Relaxed crystal structures

KZnF3 (Pm-3m), relaxed in HSE06:
{"group": "Pm-3m", "cell": {"a": 4.079}, "sites": [["K", "1a", 0, 0, 0], ["Zn", "1b", 0.5, 0.5, 0.5], ["F", "3c", 0, 0.5, 0.5]]}

K3Zn2F7 (I4/mmm), relaxed in HSE06:
{"group": "I4/mmm", "cell": {"a": 4.085, "c": 21.252}, "sites": [["K", "2a", 0, 0, 0], ["K", "4e", 0, 0, 0.1849], ["Zn", "4e", 0, 0, 0.4035], ["F", "2b", 0, 0, 0.5], ["F", "4e", 0, 0, 0.3087], ["F", "8g", 0, 0.5, 0.0952]]}

KZn2(BO3)Cl2 (R32), relaxed in HSE06:
{"group": "R32", "cell": {"a": 4.957, "c": 26.837}, "sites": [["K", "3a", 0, 0, 0], ["Zn", "6c", 0, 0, 0.1942], ["B", "3b", 0, 0, 0.5], ["O", "9e", 0.2765, 0, 0.5], ["Cl", "6c", 0, 0, 0.2788]]}

BaZnF4 (Cmc21), relaxed in HSE06:
{"group": "Cmc2_1", "cell": {"a": 4.186, "b": 14.786, "c": 5.904}, "sites": [["Ba", "4a", 0, 0.1505, 0], ["Zn", "4a", 0, 0.415, 0.0441], ["F", "4a", 0, 0.0784, 0.5641], ["F", "4a", 0, 0.302, 0.2377], ["F", "4a", 0, 0.3364, 0.7718], ["F", "4a", 0, 0.4691, 0.3751]]}

TlZnF3 (Pm-3m), relaxed in HSE06:
{"group": "Pm-3m", "cell": {"a": 4.16}, "sites": [["Tl", "1a", 0, 0, 0], ["Zn", "1b", 0.5, 0.5, 0.5], ["F", "3c", 0, 0.5, 0.5]]}

SrZnCl4 (I41/a), relaxed in HSE06:
{"group": "I4_1/a", "origin": 2, "cell": {"a": 6.54, "c": 14.498}, "sites": [["Sr", "4a", 0, 0.25, 0.125], ["Zn", "4b", 0, 0.25, 0.625], ["Cl", "16f", 0.1555, 0.0096, 0.2943]]}
